Relaxed structures from a DFT study of Zr substituting for Al at the Σ5 (310)[001] symmetric tilt grain boundary in CsCl-type NiAl

They can include metastable forms and reference structures, such as a clean host or a free molecule. Learned potentials proposed many of the starting structures, and made any amorphous part.

A slab (Al83Ni84Zr, net moment 0.4 μB), relaxed in r2SCAN with the first 24 atoms held:
168
Lattice="8.5913 0 0 0 9.056 0 0 0 38.56" pbc="T T F"
Al 1.433 8.987 15.665
Al 4.297 8.987 15.665
Al 7.16 8.987 15.665
Al 1.433 2.622 16.239
Al 4.297 2.622 16.239
Al 7.16 2.622 16.239
Ni 0.001 7.125 16.329
Ni 2.865 7.125 16.329
Ni 5.728 7.125 16.329
Ni 0.001 0.925 17.533
Ni 2.865 0.925 17.533
Ni 5.728 0.925 17.533
Al 1.433 5.325 17.505
Al 4.297 5.325 17.505
Al 7.16 5.325 17.505
Ni 0.001 7.131 18.692
Ni 2.865 7.131 18.692
Ni 5.728 7.131 18.692
Al 1.433 2.632 18.786
Al 4.297 2.632 18.786
Al 7.16 2.632 18.786
Al 1.433 8.985 19.389
Al 4.297 8.985 19.389
Al 7.16 8.985 19.389
Al 1.434 8.825 6.5
Al 4.298 8.825 6.5
Al 7.162 8.825 6.5
Ni 0.001 4.575 6.643
Ni 2.865 4.575 6.643
Ni 5.729 4.575 6.643
Al 1.434 2.725 7.248
Al 4.298 2.725 7.248
Al 7.161 2.725 7.248
Ni 0.002 7.136 7.399
Ni 2.866 7.136 7.399
Ni 5.73 7.136 7.399
Ni 0.002 0.877 8.125
Ni 2.866 0.877 8.125
Ni 5.73 0.877 8.125
Al 1.434 5.374 8.338
Al 4.298 5.374 8.339
Al 7.161 5.374 8.339
Ni 0.002 3.506 9.208
Ni 2.866 3.506 9.208
Ni 5.73 3.506 9.208
Al 1.434 8.079 9.167
Al 4.298 8.079 9.167
Al 7.162 8.079 9.167
Al 1.434 1.692 10.019
Al 4.298 1.692 10.019
Al 7.162 1.692 10.019
Ni 0.002 6.284 10.15
Ni 2.866 6.283 10.15
Ni 5.729 6.284 10.15
Al 1.434 4.436 10.986
Al 4.298 4.437 10.986
Al 7.161 4.437 10.986
Ni 0.002 8.958 10.995
Ni 2.866 8.958 10.995
Ni 5.729 8.957 10.995
Ni 0.002 2.599 11.845
Ni 2.866 2.599 11.845
Ni 5.73 2.599 11.844
Al 1.434 7.18 11.937
Al 4.297 7.179 11.936
Al 7.161 7.18 11.936
Al 1.433 0.805 12.777
Al 4.297 0.805 12.777
Al 7.161 0.805 12.777
Ni 0.002 5.354 12.795
Ni 2.865 5.354 12.795
Ni 5.729 5.354 12.795
Al 1.434 3.539 13.663
Al 4.298 3.539 13.663
Al 7.161 3.539 13.663
Ni 0.002 8.096 13.778
Ni 2.866 8.096 13.777
Ni 5.729 8.096 13.777
Ni 0.001 1.693 14.533
Ni 2.865 1.693 14.533
Ni 5.729 1.692 14.533
Al 1.433 6.258 14.605
Al 4.297 6.258 14.604
Al 7.161 6.258 14.605
Ni 0.002 4.486 15.504
Ni 2.865 4.486 15.504
Ni 5.729 4.486 15.504
Ni 0.002 4.506 19.496
Ni 2.865 4.506 19.497
Ni 5.729 4.507 19.503
Al 1.433 6.27 20.428
Al 4.297 6.269 20.429
Al 7.161 6.269 20.429
Ni 0.001 1.7 20.487
Ni 2.865 1.7 20.487
Ni 5.729 1.698 20.483
Al 1.433 3.563 21.345
Al 4.298 3.563 21.346
Al 7.161 3.563 21.346
Ni 0.001 8.091 21.278
Ni 2.866 8.091 21.278
Ni 5.729 8.09 21.271
Ni 0.003 5.368 22.236
Ni 2.864 5.368 22.236
Ni 5.73 5.368 22.241
Al 1.434 0.816 22.25
Al 4.3 0.815 22.25
Al 7.159 0.815 22.25
Ni 0.001 2.645 23.148
Ni 2.867 2.645 23.148
Al 1.434 7.177 23.13
Al 4.298 7.178 23.13
Al 7.161 7.178 23.13
Ni 5.73 2.643 23.153
Ni 0.001 8.976 24.047
Ni 2.868 8.977 24.047
Al 1.434 4.46 24.053
Al 4.296 4.459 24.054
Al 7.164 4.459 24.054
Ni 5.73 8.978 24.057
Al 1.435 1.744 24.943
Al 4.298 1.742 24.945
Al 7.163 1.742 24.945
Ni 0.005 6.264 24.966
Ni 2.865 6.263 24.965
Ni 5.73 6.26 24.955
Al 1.435 8.076 25.849
Ni 0.006 3.546 25.861
Ni 2.864 3.546 25.861
Ni 5.731 3.548 25.862
Al 4.306 8.074 25.853
Al 7.155 8.074 25.853
Ni 0.009 0.854 26.732
Ni 2.862 0.854 26.732
Ni 5.731 0.862 26.751
Al 1.435 5.341 26.802
Al 4.296 5.345 26.787
Al 7.167 5.345 26.787
Ni 2.878 7.163 27.637
Ni 8.585 7.164 27.636
Al 1.436 2.674 27.704
Al 4.282 2.661 27.679
Al 7.181 2.661 27.679
Ni 5.731 7.128 27.66
Al 1.436 9.008 28.525
Al 4.284 8.98 28.518
Al 7.179 8.98 28.518
Ni 5.731 4.453 28.632
Ni 2.876 4.449 28.682
Ni 8.587 4.449 28.683
Ni 5.731 1.701 29.376
Ni 0.036 1.753 29.472
Ni 2.835 1.753 29.472
Al 1.436 6.332 29.476
Al 4.272 6.259 29.567
Al 7.191 6.259 29.567
Ni 0.028 8.132 30.24
Ni 2.843 8.132 30.24
Ni 5.731 8.065 30.183
Al 4.359 3.498 30.453
Al 7.103 3.497 30.452
Zr 1.436 3.629 30.806
Al 4.352 0.627 31.262
Al 7.111 0.627 31.262
Al 1.437 0.742 31.385
Ni 5.731 2.402 32.068
Ni 3.119 2.379 32.176
Ni 8.343 2.378 32.175

A slab (Al83Ni84Zr, net moment 1.3 μB), relaxed in r2SCAN with the first 24 atoms held:
168
Lattice="8.5913 0 0 0 9.056 0 0 0 38.56" pbc="T T F"
Al 1.433 8.987 15.665
Al 4.297 8.987 15.665
Al 7.16 8.987 15.665
Al 1.433 2.622 16.239
Al 4.297 2.622 16.239
Al 7.16 2.622 16.239
Ni 0.001 7.125 16.329
Ni 2.865 7.125 16.329
Ni 5.728 7.125 16.329
Ni 0.001 0.925 17.533
Ni 2.865 0.925 17.533
Ni 5.728 0.925 17.533
Al 1.433 5.325 17.505
Al 4.297 5.325 17.505
Al 7.16 5.325 17.505
Ni 0.001 7.131 18.692
Ni 2.865 7.131 18.692
Ni 5.728 7.131 18.692
Al 1.433 2.632 18.786
Al 4.297 2.632 18.786
Al 7.16 2.632 18.786
Al 1.433 8.985 19.389
Al 4.297 8.985 19.389
Al 7.16 8.985 19.389
Al 1.434 8.825 6.5
Al 4.298 8.825 6.5
Al 7.162 8.825 6.5
Ni 0.002 4.574 6.643
Ni 2.865 4.574 6.643
Ni 5.729 4.574 6.643
Al 1.434 2.725 7.248
Al 4.297 2.725 7.248
Al 7.161 2.725 7.248
Ni 0.002 7.136 7.399
Ni 2.866 7.136 7.399
Ni 5.73 7.136 7.399
Ni 0.002 0.877 8.125
Ni 2.866 0.877 8.125
Ni 5.73 0.877 8.125
Al 1.434 5.374 8.338
Al 4.297 5.374 8.338
Al 7.161 5.374 8.338
Ni 0.002 3.506 9.209
Ni 2.866 3.506 9.209
Ni 5.73 3.506 9.208
Al 1.434 8.079 9.167
Al 4.298 8.079 9.167
Al 7.162 8.079 9.167
Al 1.434 1.692 10.019
Al 4.298 1.692 10.019
Al 7.162 1.692 10.019
Ni 0.002 6.283 10.15
Ni 2.866 6.283 10.15
Ni 5.729 6.283 10.15
Al 1.434 4.437 10.986
Al 4.298 4.436 10.986
Al 7.161 4.437 10.986
Ni 0.002 8.957 10.995
Ni 2.866 8.957 10.995
Ni 5.729 8.957 10.995
Ni 0.002 2.598 11.845
Ni 2.866 2.598 11.845
Ni 5.73 2.599 11.845
Al 1.434 7.179 11.936
Al 4.298 7.179 11.936
Al 7.161 7.179 11.936
Al 1.433 0.805 12.777
Al 4.297 0.805 12.777
Al 7.161 0.805 12.777
Ni 0.001 5.354 12.795
Ni 2.865 5.354 12.795
Ni 5.729 5.354 12.795
Al 1.434 3.539 13.663
Al 4.297 3.539 13.663
Al 7.161 3.539 13.664
Ni 0.002 8.096 13.777
Ni 2.865 8.096 13.777
Ni 5.729 8.096 13.777
Ni 0.002 1.692 14.533
Ni 2.865 1.692 14.532
Ni 5.729 1.693 14.533
Al 1.433 6.258 14.605
Al 4.297 6.258 14.604
Al 7.161 6.258 14.605
Ni 0.001 4.486 15.504
Ni 2.865 4.486 15.504
Ni 5.729 4.486 15.505
Ni 0.001 4.507 19.5
Ni 2.866 4.507 19.5
Ni 5.729 4.508 19.496
Al 1.433 6.271 20.424
Al 4.298 6.272 20.427
Al 7.16 6.272 20.426
Ni 0.001 1.698 20.49
Ni 2.865 1.698 20.49
Ni 5.729 1.695 20.488
Al 1.434 3.562 21.343
Al 4.298 3.562 21.343
Al 7.16 3.562 21.343
Ni 0.002 8.09 21.274
Ni 2.865 8.09 21.274
Ni 5.729 8.092 21.283
Ni 0.002 5.372 22.228
Ni 2.865 5.372 22.228
Ni 5.73 5.373 22.232
Al 1.433 0.812 22.256
Al 4.295 0.812 22.259
Al 7.164 0.812 22.259
Ni 0.004 2.649 23.147
Ni 2.865 2.648 23.147
Ni 5.73 2.647 23.145
Al 1.434 7.179 23.13
Al 4.296 7.18 23.134
Al 7.164 7.18 23.134
Al 1.434 4.467 24.044
Al 4.296 4.468 24.043
Al 7.164 4.468 24.043
Ni 0.013 8.966 24.07
Ni 2.857 8.966 24.07
Ni 5.73 8.971 24.063
Al 1.435 1.746 24.942
Al 4.29 1.745 24.935
Al 7.171 1.745 24.935
Ni 0.013 6.262 24.961
Ni 2.856 6.262 24.961
Ni 5.731 6.263 24.964
Ni 0.008 3.567 25.843
Ni 2.862 3.567 25.842
Ni 5.731 3.563 25.841
Al 1.435 8.056 25.898
Al 4.284 8.062 25.866
Al 7.178 8.062 25.866
Ni 0.018 0.861 26.742
Ni 2.853 0.86 26.742
Ni 5.731 0.868 26.703
Al 1.436 5.353 26.827
Al 4.29 5.359 26.794
Al 7.172 5.359 26.794
Al 4.304 2.674 27.64
Al 7.159 2.674 27.64
Al 1.436 2.671 27.672
Ni 5.731 7.148 27.651
Ni 0.032 7.124 27.755
Ni 2.84 7.125 27.753
Al 4.329 9.002 28.473
Al 7.134 9.002 28.472
Ni 5.731 4.44 28.65
Al 1.436 8.982 28.576
Ni 2.887 4.459 28.657
Ni 8.576 4.459 28.657
Ni 2.932 1.72 29.385
Ni 8.531 1.72 29.384
Ni 5.732 1.758 29.406
Al 4.358 6.3 29.565
Al 7.104 6.299 29.565
Zr 1.436 6.277 29.985
Ni 3.035 8.213 30.25
Ni 5.732 8.208 30.251
Ni 8.427 8.213 30.25
Al 1.436 3.381 30.384
Al 4.275 3.563 30.465
Al 7.188 3.563 30.465
Al 1.436 0.691 31.281
Al 4.324 0.813 31.359
Al 7.14 0.813 31.359
Ni 0.044 2.499 32.055
Ni 2.829 2.498 32.055
Ni 5.731 2.578 32.067

A slab (Al83Ni84Zr, net moment 1.6 μB), relaxed in r2SCAN with the first 24 atoms held:
168
Lattice="8.5913 0 0 0 9.056 0 0 0 38.56" pbc="T T F"
Al 1.433 8.987 15.665
Al 4.297 8.987 15.665
Al 7.16 8.987 15.665
Al 1.433 2.622 16.239
Al 4.297 2.622 16.239
Al 7.16 2.622 16.239
Ni 0.001 7.125 16.329
Ni 2.865 7.125 16.329
Ni 5.728 7.125 16.329
Ni 0.001 0.925 17.533
Ni 2.865 0.925 17.533
Ni 5.728 0.925 17.533
Al 1.433 5.325 17.505
Al 4.297 5.325 17.505
Al 7.16 5.325 17.505
Ni 0.001 7.131 18.692
Ni 2.865 7.131 18.692
Ni 5.728 7.131 18.692
Al 1.433 2.632 18.786
Al 4.297 2.632 18.786
Al 7.16 2.632 18.786
Al 1.433 8.985 19.389
Al 4.297 8.985 19.389
Al 7.16 8.985 19.389
Zr 1.435 8.841 6.167
Al 4.35 8.84 6.459
Al 7.11 8.841 6.459
Ni 5.729 4.518 6.668
Ni 2.88 4.572 6.654
Ni 8.579 4.572 6.654
Al 4.279 2.672 7.249
Al 7.181 2.672 7.249
Al 1.434 2.741 7.278
Ni 0.011 7.148 7.384
Ni 2.858 7.147 7.384
Ni 5.731 7.12 7.439
Ni 0.046 0.827 8.11
Ni 2.823 0.827 8.11
Ni 5.729 0.845 8.192
Al 1.434 5.382 8.335
Al 4.3 5.354 8.349
Al 7.159 5.354 8.349
Al 1.435 8.069 9.148
Ni 0.004 3.514 9.221
Ni 2.864 3.514 9.221
Ni 5.729 3.476 9.201
Al 4.29 8.075 9.166
Al 7.17 8.076 9.166
Al 1.434 1.685 10.013
Al 4.285 1.688 10.028
Al 7.174 1.688 10.027
Ni 2.874 6.276 10.159
Ni 5.73 6.279 10.156
Ni 8.585 6.276 10.158
Al 1.434 4.441 10.991
Al 4.304 4.428 10.991
Al 7.155 4.427 10.991
Ni 2.859 8.95 10.997
Ni 0.009 8.95 10.997
Ni 5.73 8.958 10.991
Ni 0.009 2.598 11.844
Ni 2.859 2.598 11.844
Ni 5.729 2.593 11.848
Al 1.434 7.175 11.939
Al 4.295 7.18 11.939
Al 7.164 7.18 11.939
Al 1.433 0.801 12.779
Al 4.295 0.806 12.778
Al 7.163 0.806 12.778
Ni 2.869 5.354 12.796
Ni 5.729 5.356 12.792
Ni 8.59 5.354 12.797
Al 1.434 3.54 13.666
Al 4.299 3.537 13.664
Al 7.16 3.537 13.664
Ni 0.002 8.097 13.779
Ni 2.866 8.097 13.78
Ni 5.729 8.095 13.769
Ni 0.003 1.692 14.535
Ni 2.863 1.692 14.535
Ni 5.729 1.689 14.535
Al 1.433 6.258 14.605
Al 4.297 6.257 14.606
Al 7.16 6.258 14.606
Ni 0 4.485 15.502
Ni 2.866 4.485 15.502
Ni 5.729 4.487 15.507
Ni 0.002 4.506 19.499
Ni 2.865 4.506 19.499
Ni 5.729 4.507 19.498
Al 1.433 6.27 20.427
Al 4.297 6.27 20.427
Al 7.161 6.27 20.427
Ni 0.001 1.698 20.487
Ni 2.865 1.698 20.487
Ni 5.729 1.698 20.486
Al 1.434 3.563 21.345
Al 4.298 3.562 21.346
Al 7.161 3.562 21.346
Ni 0.002 8.09 21.274
Ni 2.865 8.09 21.274
Ni 5.729 8.091 21.275
Ni 0.002 5.37 22.234
Ni 2.866 5.37 22.235
Ni 5.73 5.371 22.235
Al 1.433 0.814 22.254
Al 4.298 0.814 22.254
Al 7.161 0.814 22.254
Ni 0.003 2.644 23.148
Ni 2.866 2.644 23.148
Ni 5.73 2.645 23.15
Al 1.434 7.18 23.13
Al 4.298 7.18 23.13
Al 7.162 7.18 23.13
Al 1.434 4.463 24.048
Al 4.298 4.463 24.048
Al 7.162 4.463 24.048
Ni 0.003 8.975 24.059
Ni 2.866 8.975 24.059
Ni 5.73 8.975 24.059
Al 1.435 1.743 24.945
Al 4.298 1.743 24.945
Al 7.163 1.743 24.945
Ni 0.003 6.265 24.961
Ni 2.867 6.265 24.961
Ni 5.731 6.265 24.961
Ni 0.003 3.556 25.851
Ni 2.867 3.556 25.851
Ni 5.731 3.556 25.851
Al 1.435 8.072 25.861
Al 4.299 8.072 25.861
Al 7.163 8.072 25.861
Ni 0.004 0.859 26.746
Ni 2.867 0.859 26.746
Ni 5.731 0.858 26.746
Al 1.435 5.347 26.795
Al 4.299 5.347 26.795
Al 7.163 5.347 26.795
Al 1.436 2.677 27.666
Al 4.3 2.676 27.666
Al 7.163 2.676 27.666
Ni 0.004 7.143 27.661
Ni 2.868 7.143 27.661
Ni 5.731 7.142 27.661
Al 1.436 8.982 28.519
Al 4.3 8.982 28.519
Al 7.163 8.982 28.519
Ni 0.004 4.466 28.676
Ni 2.868 4.466 28.676
Ni 5.732 4.466 28.675
Ni 0.004 1.723 29.398
Ni 2.868 1.723 29.398
Ni 5.731 1.723 29.397
Al 1.436 6.288 29.569
Al 4.3 6.288 29.569
Al 7.163 6.288 29.569
Ni 0.004 8.128 30.229
Ni 2.868 8.128 30.229
Ni 5.731 8.128 30.229
Al 1.436 3.506 30.441
Al 4.3 3.506 30.441
Al 7.163 3.506 30.441
Al 1.436 0.706 31.291
Al 4.3 0.706 31.291
Al 7.164 0.706 31.291
Ni 0.004 2.457 32.028
Ni 2.868 2.457 32.028
Ni 5.732 2.457 32.028

A slab (Al83Ni84Zr, net moment 0.4 μB), relaxed in r2SCAN with the first 24 atoms held:
168
Lattice="8.5913 0 0 0 9.056 0 0 0 38.56" pbc="T T F"
Al 1.433 8.987 15.665
Al 4.297 8.987 15.665
Al 7.16 8.987 15.665
Al 1.433 2.622 16.239
Al 4.297 2.622 16.239
Al 7.16 2.622 16.239
Ni 0.001 7.125 16.329
Ni 2.865 7.125 16.329
Ni 5.728 7.125 16.329
Ni 0.001 0.925 17.533
Ni 2.865 0.925 17.533
Ni 5.728 0.925 17.533
Al 1.433 5.325 17.505
Al 4.297 5.325 17.505
Al 7.16 5.325 17.505
Ni 0.001 7.131 18.692
Ni 2.865 7.131 18.692
Ni 5.728 7.131 18.692
Al 1.433 2.632 18.786
Al 4.297 2.632 18.786
Al 7.16 2.632 18.786
Al 1.433 8.985 19.389
Al 4.297 8.985 19.389
Al 7.16 8.985 19.389
Al 1.434 8.825 6.499
Al 4.298 8.825 6.499
Al 7.162 8.825 6.499
Ni 0.002 4.575 6.643
Ni 2.865 4.575 6.643
Ni 5.729 4.575 6.643
Al 1.434 2.725 7.248
Al 4.298 2.725 7.248
Al 7.161 2.725 7.248
Ni 0.002 7.136 7.399
Ni 2.866 7.136 7.399
Ni 5.73 7.136 7.399
Ni 0.002 0.877 8.125
Ni 2.866 0.877 8.125
Ni 5.73 0.877 8.124
Al 1.434 5.374 8.339
Al 4.298 5.374 8.338
Al 7.161 5.374 8.338
Ni 0.002 3.506 9.208
Ni 2.866 3.506 9.208
Ni 5.73 3.506 9.209
Al 1.434 8.079 9.167
Al 4.298 8.079 9.167
Al 7.162 8.079 9.167
Al 1.434 1.692 10.019
Al 4.298 1.692 10.019
Al 7.162 1.692 10.019
Ni 0.002 6.284 10.15
Ni 2.866 6.283 10.15
Ni 5.729 6.283 10.15
Al 1.434 4.437 10.986
Al 4.298 4.437 10.986
Al 7.161 4.437 10.986
Ni 0.002 8.957 10.995
Ni 2.866 8.957 10.995
Ni 5.729 8.957 10.995
Ni 0.002 2.599 11.844
Ni 2.866 2.599 11.844
Ni 5.73 2.599 11.845
Al 1.434 7.179 11.937
Al 4.297 7.18 11.937
Al 7.161 7.179 11.937
Al 1.433 0.805 12.777
Al 4.297 0.805 12.777
Al 7.161 0.805 12.777
Ni 0.002 5.354 12.795
Ni 2.865 5.354 12.795
Ni 5.729 5.354 12.795
Al 1.434 3.539 13.664
Al 4.297 3.539 13.663
Al 7.161 3.539 13.663
Ni 0.002 8.096 13.777
Ni 2.866 8.096 13.777
Ni 5.729 8.096 13.777
Ni 0.001 1.692 14.533
Ni 2.865 1.693 14.533
Ni 5.729 1.693 14.532
Al 1.433 6.258 14.605
Al 4.297 6.258 14.604
Al 7.161 6.258 14.605
Ni 0.001 4.486 15.505
Ni 2.865 4.486 15.504
Ni 5.729 4.485 15.504
Ni 0.001 4.506 19.499
Ni 2.865 4.506 19.499
Ni 5.729 4.507 19.495
Al 1.433 6.27 20.428
Al 4.296 6.269 20.428
Al 7.161 6.269 20.427
Ni 0 1.698 20.483
Ni 2.866 1.698 20.484
Ni 5.728 1.7 20.489
Al 1.434 3.563 21.344
Al 4.298 3.563 21.345
Al 7.16 3.563 21.345
Ni 0.001 8.091 21.277
Ni 2.866 8.091 21.277
Ni 5.729 8.089 21.274
Al 1.433 0.815 22.248
Ni 0 5.368 22.239
Ni 2.867 5.368 22.239
Ni 5.73 5.37 22.233
Al 4.299 0.815 22.253
Al 7.159 0.815 22.253
Ni 0.004 2.643 23.145
Ni 2.865 2.643 23.145
Al 1.434 7.178 23.129
Al 4.299 7.178 23.13
Al 7.16 7.178 23.13
Ni 5.73 2.648 23.153
Ni 0.004 8.975 24.049
Ni 2.865 8.975 24.049
Al 1.435 4.461 24.05
Al 4.297 4.46 24.053
Al 7.163 4.46 24.053
Ni 5.73 8.975 24.061
Al 1.435 1.74 24.937
Al 4.295 1.745 24.943
Al 7.165 1.745 24.944
Ni 0.004 6.264 24.961
Ni 2.865 6.264 24.961
Ni 5.731 6.265 24.963
Ni 0.02 3.548 25.863
Ni 2.85 3.548 25.863
Ni 5.731 3.556 25.852
Al 1.435 8.069 25.86
Al 4.297 8.071 25.854
Al 7.165 8.072 25.854
Ni 0.017 0.852 26.734
Ni 2.854 0.852 26.734
Ni 5.731 0.856 26.731
Al 4.287 5.344 26.787
Al 7.176 5.343 26.787
Al 1.435 5.353 26.806
Al 1.436 2.656 27.699
Al 4.286 2.667 27.662
Al 7.177 2.667 27.662
Ni 5.732 7.137 27.662
Ni 2.874 7.153 27.653
Ni 8.588 7.152 27.654
Al 4.298 8.997 28.5
Al 7.165 8.997 28.499
Ni 5.731 4.466 28.606
Al 1.436 8.977 28.553
Ni 0.033 4.457 28.693
Ni 2.839 4.456 28.693
Ni 5.731 1.71 29.372
Ni 0.022 1.706 29.46
Ni 2.85 1.706 29.46
Al 1.436 6.311 29.591
Al 4.297 6.262 29.551
Al 7.166 6.261 29.551
Ni 2.935 8.127 30.226
Ni 5.731 8.104 30.194
Ni 8.526 8.127 30.226
Al 4.338 3.514 30.385
Al 7.125 3.514 30.385
Al 1.436 3.501 30.537
Al 4.365 0.707 31.309
Al 7.098 0.707 31.309
Zr 1.435 0.709 31.569
Ni 5.731 2.514 32.04
Ni 3.064 2.547 32.1
Ni 8.399 2.547 32.1
